Relaxed surfaces of TcCu2I6 (P21/c)

Miller indices refer to the conventional cell with roughly a = 6.7 Å, b = 12.3 Å, c = 7.1 Å, beta = 90.3°. A slab's termination, or an adsorbate's site, needn't be the most stable one. Unless it was free, the lattice is the bulk crystal's, which may come from another functional.

A (010) slab (8 Cu, 24 I and 4 Tc atoms), relaxed in r2SCAN:
36
Lattice="7.3971 0 0 -0.2925 13.7267 0 0 0 24.7555" pbc="T T F"
I 1.17 1.574 7.226
I 6.111 5.3 7.225
I 1.023 8.437 7.226
I 5.965 12.163 7.225
Cu 6.713 3.013 8.091
Cu 6.567 9.877 8.091
I 2.162 5.328 9.107
I 2.016 12.192 9.107
Tc 7.393 0.005 9.196
Tc 7.247 6.869 9.196
I 5.077 1.536 9.277
I 4.931 8.399 9.277
Cu 0.573 3.864 10.367
Cu 0.427 10.728 10.367
I 1.136 1.553 11.174
I 6.065 5.279 11.167
I 0.99 8.416 11.174
I 5.919 12.142 11.167
I 4.835 1.553 13.582
I 2.366 5.279 13.589
I 4.689 8.416 13.582
I 2.22 12.142 13.589
Cu 4.272 3.864 14.388
Cu 4.125 10.728 14.388
I 1.379 1.536 15.478
I 1.233 8.399 15.478
Tc 3.694 0.005 15.56
I 5.861 5.328 15.649
Tc 3.548 6.869 15.56
I 5.714 12.192 15.649
Cu 3.015 3.013 16.665
Cu 2.868 9.877 16.665
I 4.868 1.574 17.53
I 2.413 5.3 17.531
I 4.722 8.437 17.53
I 2.267 12.163 17.531

A (021) slab (24 Cu, 72 I and 12 Tc atoms), relaxed in r2SCAN with the first 52 atoms held:
108
Lattice="13.7298 0 0 0.3152 19.5127 0 0 0 31.0496" pbc="T T F"
I 1.688 6.007 12.044
I 8.552 6.007 12.044
I 1.766 10.382 12.627
I 8.631 10.382 12.627
I 5.438 3.827 12.878
I 12.303 3.827 12.878
Cu 4.005 5.875 13.006
Cu 10.87 5.875 13.006
I 1.821 14.236 13.44
I 8.686 14.236 13.44
I 5.466 7.815 13.61
I 12.331 7.815 13.61
I 5.545 12.201 14.182
I 12.41 12.201 14.182
Tc 0.158 5.606 14.306
Tc 7.022 5.606 14.306
I 1.95 18.523 14.429
I 8.815 18.523 14.429
I 1.714 3.396 15.001
I 8.579 3.396 15.001
I 5.674 16.488 15.172
I 12.539 16.488 15.172
Cu 3.175 5.337 15.605
Cu 10.04 5.337 15.605
I 1.742 7.384 15.733
I 8.607 7.384 15.733
I 5.414 0.829 15.984
I 12.279 0.829 15.984
Cu 3.411 19.409 16.257
Cu 10.276 19.409 16.257
I 5.492 5.205 16.568
I 12.357 5.205 16.568
Tc 0.394 18.165 16.717
Tc 7.259 18.165 16.717
I 1.845 11.612 16.867
I 8.71 11.612 16.867
Cu 4.242 16.921 17.177
Cu 11.106 16.921 17.177
I 1.924 15.988 17.451
I 8.789 15.988 17.451
I 5.595 9.433 17.702
I 12.46 9.433 17.702
Cu 4.163 11.481 17.83
Cu 11.028 11.481 17.83
I 1.663 0.329 18.263
I 8.528 0.329 18.263
I 5.624 13.421 18.434
I 12.489 13.421 18.434
I 5.702 17.807 19.006
I 12.567 17.807 19.006
Tc 0.315 11.212 19.129
Tc 7.18 11.212 19.129
I 1.708 0.406 7.212
I 8.573 0.406 7.212
I 5.778 17.724 8.003
I 12.643 17.724 8.003
Cu 4.01 0.238 8.21
Cu 10.875 0.238 8.21
I 5.473 2.196 8.743
I 12.337 2.196 8.743
Tc 0.468 19.51 9.454
Tc 7.333 19.51 9.454
I 1.786 12.923 9.613
I 8.651 12.923 9.613
I 2.018 17.297 10.165
I 8.883 17.297 10.165
I 5.527 10.88 10.346
I 12.392 10.88 10.346
Cu 3.461 19.252 10.758
Cu 10.326 19.252 10.758
I 1.716 1.787 10.896
I 8.581 1.787 10.896
I 5.574 14.738 11.158
I 12.439 14.738 11.158
Cu 3.257 13.807 11.434
Cu 10.122 13.807 11.434
I 5.784 19.104 11.702
I 12.649 19.104 11.702
Tc 0.24 12.56 11.896
Tc 7.105 12.56 11.896
Cu 4.085 11.316 12.347
Cu 10.95 11.316 12.347
I 1.648 4.628 19.292
I 8.513 4.628 19.292
I 1.866 9 19.829
I 8.731 9 19.829
I 5.366 2.581 20
I 12.231 2.581 20
Cu 3.336 10.952 20.378
Cu 10.2 10.952 20.378
I 1.886 12.984 20.574
I 8.751 12.984 20.574
I 5.408 6.444 20.81
I 12.273 6.444 20.81
Cu 3.082 5.551 21.126
Cu 9.947 5.551 21.126
I 5.638 10.803 21.383
I 12.503 10.803 21.383
Tc 6.923 4.265 21.558
Tc 13.788 4.265 21.558
Cu 3.904 3.074 21.973
Cu 10.769 3.074 21.973
I 1.606 2.1 22.304
I 8.471 2.1 22.304
I 1.625 5.953 23.122
I 8.49 5.953 23.122
I 5.368 3.897 23.827
I 12.233 3.897 23.827
